Relaxed structures from a DFT study of these cases:
- Ru on Mo's site in MoSi2 (I4/mmm)
- Ru on Si's site in MoSi2 (I4/mmm)

They can include metastable forms and reference structures, such as a clean host or a free molecule. Learned potentials proposed many of the starting structures, and made any amorphous part.

A periodic cell (Mo74RuSi150), relaxed in r2SCAN:
225
Lattice="-16.0086 0 0 0 16.0086 0 -8.0043 8.0043 -11.7282" pbc="T T T"
Si -22.399 9.618 -10.432
Si -19.209 9.606 -10.44
Si -16.009 9.606 -10.441
Si -12.809 9.606 -10.44
Si -9.618 9.618 -10.432
Si -22.411 12.809 -10.44
Si -19.209 12.808 -10.442
Si -16.009 12.807 -10.441
Si -12.808 12.808 -10.442
Si -9.606 12.809 -10.44
Si -22.411 16.009 -10.441
Si -19.21 16.009 -10.441
Si -16.009 16.009 -10.441
Si -12.807 16.009 -10.441
Si -9.606 16.009 -10.441
Si -22.411 19.209 -10.44
Si -19.209 19.209 -10.442
Si -16.009 19.21 -10.441
Si -12.808 19.209 -10.442
Si -9.606 19.209 -10.44
Si -22.399 22.399 -10.432
Si -19.209 22.411 -10.44
Si -16.009 22.411 -10.441
Si -12.809 22.411 -10.44
Si -9.618 22.399 -10.432
Si -20.812 8.004 -9.107
Si -17.608 8.004 -9.106
Si -14.409 8.004 -9.106
Si -11.206 8.004 -9.107
Si -8.004 8.004 -9.095
Si -20.808 11.21 -9.103
Si -17.608 11.206 -9.107
Si -14.409 11.206 -9.107
Si -11.21 11.21 -9.103
Si -8.004 11.206 -9.107
Si -20.811 14.409 -9.107
Si -17.609 14.408 -9.107
Si -14.408 14.408 -9.107
Si -11.206 14.409 -9.107
Si -8.004 14.409 -9.106
Si -20.811 17.608 -9.107
Si -17.609 17.609 -9.107
Si -14.408 17.609 -9.107
Si -11.206 17.608 -9.107
Si -8.004 17.608 -9.106
Si -20.808 20.808 -9.103
Si -17.608 20.811 -9.107
Si -14.409 20.811 -9.107
Si -11.21 20.808 -9.103
Si -8.004 20.812 -9.107
Mo -19.212 6.405 -7.82
Mo -16.009 6.404 -7.819
Mo -12.805 6.405 -7.82
Mo -9.598 6.41 -7.829
Mo -6.41 6.41 -7.829
Mo -19.212 9.604 -7.82
Mo -16.009 9.604 -7.819
Mo -12.805 9.604 -7.82
Mo -9.598 9.598 -7.829
Mo -6.41 9.598 -7.829
Mo -19.211 12.806 -7.819
Mo -16.009 12.807 -7.818
Mo -12.806 12.806 -7.819
Mo -9.604 12.805 -7.82
Mo -6.405 12.805 -7.82
Mo -19.21 16.009 -7.818
Mo -16.009 16.009 -7.817
Mo -12.807 16.009 -7.818
Mo -9.604 16.009 -7.819
Mo -6.404 16.009 -7.819
Mo -19.211 19.211 -7.819
Mo -16.009 19.21 -7.818
Mo -12.806 19.211 -7.819
Mo -9.604 19.212 -7.82
Mo -6.405 19.212 -7.82
Si -17.609 4.803 -6.531
Si -14.408 4.803 -6.531
Si -11.206 4.802 -6.531
Si -8.004 4.801 -6.529
Si -4.802 4.802 -6.531
Si -17.609 8.004 -6.531
Si -14.408 8.004 -6.531
Si -11.208 8.004 -6.529
Si -8.004 8.004 -6.523
Si -4.801 8.004 -6.529
Si -17.609 11.206 -6.531
Si -14.408 11.206 -6.531
Si -11.206 11.206 -6.531
Si -8.004 11.208 -6.529
Si -4.802 11.206 -6.531
Si -17.609 14.408 -6.532
Si -14.408 14.408 -6.532
Si -11.206 14.408 -6.531
Si -8.004 14.408 -6.531
Si -4.803 14.408 -6.531
Si -17.609 17.609 -6.532
Si -14.408 17.609 -6.532
Si -11.206 17.609 -6.531
Si -8.004 17.609 -6.531
Si -4.803 17.609 -6.531
Si -19.21 6.403 -5.197
Si -16.009 6.404 -5.197
Si -12.807 6.403 -5.197
Si -9.605 6.404 -5.196
Si -6.404 6.404 -5.196
Si -19.21 9.605 -5.197
Si -16.009 9.605 -5.197
Si -12.807 9.605 -5.197
Si -9.605 9.605 -5.196
Si -6.404 9.605 -5.196
Si -19.21 12.807 -5.197
Si -16.009 12.805 -5.199
Si -12.807 12.807 -5.197
Si -9.605 12.807 -5.197
Si -6.403 12.807 -5.197
Si -19.212 16.009 -5.199
Si -16.009 16.009 -5.205
Si -12.805 16.009 -5.199
Si -9.605 16.009 -5.197
Si -6.404 16.009 -5.197
Si -19.21 19.21 -5.197
Si -16.009 19.212 -5.199
Si -12.807 19.21 -5.197
Si -9.605 19.21 -5.197
Si -6.403 19.21 -5.197
Mo -17.608 4.801 -3.908
Mo -14.409 4.801 -3.908
Mo -11.207 4.802 -3.909
Mo -8.004 4.803 -3.91
Mo -4.802 4.802 -3.909
Mo -17.609 8.004 -3.909
Mo -14.408 8.004 -3.909
Mo -11.205 8.004 -3.91
Mo -8.004 8.004 -3.912
Mo -4.803 8.004 -3.91
Mo -17.608 11.208 -3.908
Mo -14.409 11.208 -3.908
Mo -11.207 11.207 -3.909
Mo -8.004 11.205 -3.91
Mo -4.802 11.207 -3.909
Mo -17.603 14.414 -3.899
Mo -14.414 14.414 -3.899
Mo -11.208 14.409 -3.908
Mo -8.004 14.408 -3.909
Mo -4.801 14.409 -3.908
Mo -17.603 17.603 -3.899
Mo -14.414 17.603 -3.899
Mo -11.208 17.608 -3.908
Mo -8.004 17.609 -3.909
Mo -4.801 17.608 -3.908
Si -16.009 3.201 -2.622
Si -12.803 3.205 -2.625
Si -9.604 3.202 -2.622
Si -6.404 3.202 -2.622
Si -3.205 3.205 -2.625
Si -16.009 6.404 -2.622
Si -12.807 6.404 -2.622
Si -9.605 6.404 -2.621
Si -6.404 6.404 -2.621
Si -3.202 6.404 -2.622
Si -16.009 9.604 -2.622
Si -12.807 9.604 -2.622
Si -9.605 9.605 -2.621
Si -6.404 9.605 -2.621
Si -3.202 9.604 -2.622
Si -16.009 12.807 -2.622
Si -12.803 12.803 -2.625
Si -9.604 12.807 -2.622
Si -6.404 12.807 -2.622
Si -3.205 12.803 -2.625
Si -16.009 16.009 -2.634
Si -12.807 16.009 -2.622
Si -9.604 16.009 -2.622
Si -6.404 16.009 -2.622
Si -3.201 16.009 -2.622
Si -14.394 1.614 -1.296
Si -11.204 1.602 -1.288
Si -8.004 1.601 -1.288
Si -4.804 1.602 -1.288
Si -1.614 1.614 -1.296
Si -14.406 4.804 -1.288
Si -11.205 4.804 -1.287
Si -8.004 4.803 -1.287
Si -4.804 4.804 -1.287
Si -1.602 4.804 -1.288
Si -14.407 8.004 -1.288
Si -11.206 8.004 -1.287
Si -8.004 8.004 -1.287
Si -4.803 8.004 -1.287
Si -1.601 8.004 -1.288
Si -14.406 11.204 -1.288
Si -11.205 11.205 -1.287
Si -8.004 11.206 -1.287
Si -4.804 11.205 -1.287
Si -1.602 11.204 -1.288
Si -14.394 14.394 -1.296
Si -11.204 14.406 -1.288
Si -8.004 14.407 -1.288
Si -4.804 14.406 -1.288
Si -1.614 14.394 -1.296
Mo -12.84 0 0
Mo -9.611 0 0
Mo -6.397 0 0
Mo -3.168 0 0
Ru 0 0 0
Mo -12.813 3.196 0
Mo -9.606 3.2 0
Mo -6.402 3.2 0
Mo -3.196 3.196 0
Mo 0 3.168 0
Mo -12.808 6.402 0
Mo -9.605 6.403 0
Mo -6.403 6.403 0
Mo -3.2 6.402 0
Mo 0 6.397 0
Mo -12.808 9.606 0
Mo -9.605 9.605 0
Mo -6.403 9.605 0
Mo -3.2 9.606 0
Mo 0 9.611 0
Mo -12.813 12.813 0
Mo -9.606 12.808 0
Mo -6.402 12.808 0
Mo -3.196 12.813 0
Mo 0 12.84 0

A periodic cell (Mo75RuSi149), relaxed in r2SCAN:
225
Lattice="-16.0086 0 0 0 16.0086 0 -8.0043 8.0043 -11.7282" pbc="T T T"
Mo -20.81 8.009 -11.722
Mo -14.409 8.009 -11.722
Mo -11.218 8.017 -11.711
Mo -7.992 8.017 -11.711
Mo -11.211 11.207 -11.722
Mo -7.999 11.207 -11.722
Mo -11.211 17.608 -11.722
Mo -7.999 17.608 -11.722
Mo -20.81 20.806 -11.722
Mo -14.409 20.806 -11.722
Mo -11.218 20.799 -11.711
Mo -7.992 20.799 -11.711
Si -9.605 22.412 -10.511
Si -22.401 9.616 -10.429
Si -19.21 9.605 -10.439
Si -16.009 9.605 -10.439
Si -12.818 9.616 -10.429
Si -9.605 9.61 -10.434
Si -22.412 12.807 -10.439
Si -19.211 12.806 -10.443
Si -16.008 12.806 -10.443
Si -12.807 12.807 -10.439
Si -9.605 12.806 -10.439
Si -22.412 16.008 -10.439
Si -19.211 16.009 -10.443
Si -16.008 16.009 -10.443
Si -12.807 16.008 -10.439
Si -9.605 16.009 -10.439
Si -22.401 19.199 -10.429
Si -19.21 19.21 -10.439
Si -16.009 19.21 -10.439
Si -12.818 19.199 -10.429
Si -9.605 19.206 -10.434
Si -22.407 22.412 -10.434
Si -19.211 22.412 -10.439
Si -16.008 22.412 -10.439
Si -12.812 22.412 -10.434
Si -20.811 8.004 -9.104
Si -17.609 8.004 -9.107
Si -14.408 8.004 -9.104
Si -11.203 8.001 -9.103
Si -8.007 8.001 -9.103
Si -20.81 11.207 -9.107
Si -17.609 11.204 -9.11
Si -14.408 11.207 -9.107
Si -11.205 11.206 -9.104
Si -8.005 11.206 -9.104
Si -20.813 14.408 -9.11
Si -17.609 14.408 -9.113
Si -14.405 14.408 -9.11
Si -11.206 14.408 -9.107
Si -8.005 14.408 -9.107
Si -20.81 17.609 -9.107
Si -17.609 17.612 -9.11
Si -14.408 17.609 -9.107
Si -11.205 17.609 -9.104
Si -8.005 17.609 -9.104
Si -20.811 20.812 -9.104
Si -17.609 20.812 -9.107
Si -14.408 20.812 -9.104
Si -11.203 20.814 -9.103
Si -8.007 20.814 -9.103
Mo -19.21 6.403 -7.818
Mo -16.009 6.403 -7.818
Mo -12.806 6.403 -7.816
Mo -9.605 6.403 -7.822
Mo -6.404 6.403 -7.816
Mo -19.21 9.604 -7.82
Mo -16.009 9.604 -7.82
Mo -12.808 9.607 -7.813
Mo -9.605 9.605 -7.816
Mo -6.402 9.607 -7.813
Mo -19.214 12.803 -7.829
Mo -16.005 12.803 -7.829
Mo -12.805 12.807 -7.82
Mo -9.605 12.807 -7.818
Mo -6.405 12.807 -7.82
Mo -19.214 16.012 -7.829
Mo -16.005 16.012 -7.829
Mo -12.805 16.008 -7.82
Mo -9.605 16.008 -7.818
Mo -6.405 16.008 -7.82
Mo -19.21 19.212 -7.82
Mo -16.009 19.212 -7.82
Mo -12.808 19.209 -7.813
Mo -9.605 19.211 -7.816
Mo -6.402 19.209 -7.813
Si -17.609 14.408 -6.558
Si -17.609 4.803 -6.53
Si -14.408 4.802 -6.529
Si -11.205 4.803 -6.528
Si -8.005 4.803 -6.528
Si -4.802 4.802 -6.529
Si -17.609 8.004 -6.53
Si -14.408 8.004 -6.529
Si -11.205 8.004 -6.528
Si -8.005 8.004 -6.528
Si -4.802 8.004 -6.529
Si -17.609 11.204 -6.535
Si -14.407 11.206 -6.532
Si -11.206 11.207 -6.529
Si -8.004 11.207 -6.529
Si -4.803 11.206 -6.532
Si -14.406 14.408 -6.535
Si -11.206 14.408 -6.53
Si -8.004 14.408 -6.53
Si -4.804 14.408 -6.535
Si -17.609 17.611 -6.535
Si -14.407 17.61 -6.532
Si -11.206 17.609 -6.529
Si -8.004 17.609 -6.529
Si -4.803 17.61 -6.532
Si -19.21 6.403 -5.196
Si -16.009 6.403 -5.196
Si -12.808 6.403 -5.195
Si -9.605 6.403 -5.199
Si -6.403 6.403 -5.195
Si -19.21 9.602 -5.199
Si -16.009 9.602 -5.199
Si -12.808 9.606 -5.196
Si -9.605 9.606 -5.195
Si -6.402 9.606 -5.196
Si -19.216 12.801 -5.211
Si -16.003 12.801 -5.211
Si -12.804 12.807 -5.199
Si -9.605 12.807 -5.196
Si -6.407 12.807 -5.199
Si -19.216 16.014 -5.211
Si -16.003 16.014 -5.211
Si -12.804 16.008 -5.199
Si -9.605 16.008 -5.196
Si -6.407 16.008 -5.199
Si -19.21 19.213 -5.199
Si -16.009 19.213 -5.199
Si -12.808 19.209 -5.196
Si -9.605 19.21 -5.195
Si -6.402 19.209 -5.196
Mo -17.609 14.408 -3.985
Mo -17.609 4.806 -3.908
Mo -14.408 4.803 -3.908
Mo -11.206 4.802 -3.908
Mo -8.004 4.802 -3.908
Mo -4.802 4.803 -3.908
Mo -17.609 8.001 -3.908
Mo -14.408 8.004 -3.908
Mo -11.206 8.005 -3.908
Mo -8.004 8.005 -3.908
Mo -4.802 8.004 -3.908
Mo -17.609 11.187 -3.922
Mo -14.411 11.209 -3.909
Mo -11.206 11.206 -3.908
Mo -8.004 11.206 -3.908
Mo -4.799 11.209 -3.909
Mo -14.389 14.408 -3.922
Mo -11.203 14.408 -3.908
Mo -8.007 14.408 -3.908
Mo -4.822 14.408 -3.922
Mo -17.609 17.629 -3.922
Mo -14.411 17.606 -3.909
Mo -11.206 17.609 -3.908
Mo -8.004 17.609 -3.908
Mo -4.799 17.606 -3.909
Si -16.012 3.201 -2.618
Si -12.808 3.201 -2.621
Si -9.605 3.201 -2.62
Si -6.403 3.201 -2.621
Si -3.198 3.201 -2.618
Si -16.009 6.403 -2.619
Si -12.807 6.403 -2.62
Si -9.605 6.403 -2.621
Si -6.403 6.403 -2.62
Si -3.201 6.403 -2.619
Si -16.012 9.606 -2.618
Si -12.808 9.606 -2.621
Si -9.605 9.605 -2.62
Si -6.403 9.606 -2.621
Si -3.198 9.606 -2.618
Si -16.009 12.807 -2.61
Si -12.808 12.811 -2.618
Si -9.605 12.807 -2.619
Si -6.402 12.811 -2.618
Si -3.202 12.807 -2.61
Si -16.009 16.009 -2.61
Si -12.808 16.005 -2.618
Si -9.605 16.008 -2.619
Si -6.402 16.005 -2.618
Si -3.202 16.009 -2.61
Ru -1.601 14.408 -1.506
Si -14.409 1.6 -1.286
Si -11.207 1.6 -1.288
Si -8.004 1.6 -1.288
Si -4.801 1.6 -1.286
Si -1.601 1.584 -1.284
Si -14.408 4.802 -1.288
Si -11.206 4.803 -1.289
Si -8.005 4.803 -1.289
Si -4.802 4.802 -1.288
Si -1.601 4.802 -1.288
Si -14.408 8.005 -1.288
Si -11.206 8.004 -1.289
Si -8.005 8.004 -1.289
Si -4.802 8.005 -1.288
Si -1.601 8.005 -1.288
Si -14.409 11.207 -1.286
Si -11.207 11.207 -1.288
Si -8.004 11.207 -1.288
Si -4.801 11.207 -1.286
Si -1.601 11.223 -1.284
Si -14.425 14.408 -1.284
Si -11.207 14.408 -1.288
Si -8.003 14.408 -1.288
Si -4.785 14.408 -1.284
Mo -9.605 -0.001 0.001
Mo -12.806 3.202 0
Mo -9.605 3.201 -0.001
Mo -6.404 3.202 0
Mo -12.808 6.403 -0.001
Mo -9.605 6.403 -0.002
Mo -6.403 6.403 -0.001
Mo -3.201 6.403 0.001
Mo -0.001 6.403 0.001
Mo -12.806 9.605 0
Mo -9.605 9.606 -0.001
Mo -6.404 9.605 0
Mo -9.605 12.808 0.001
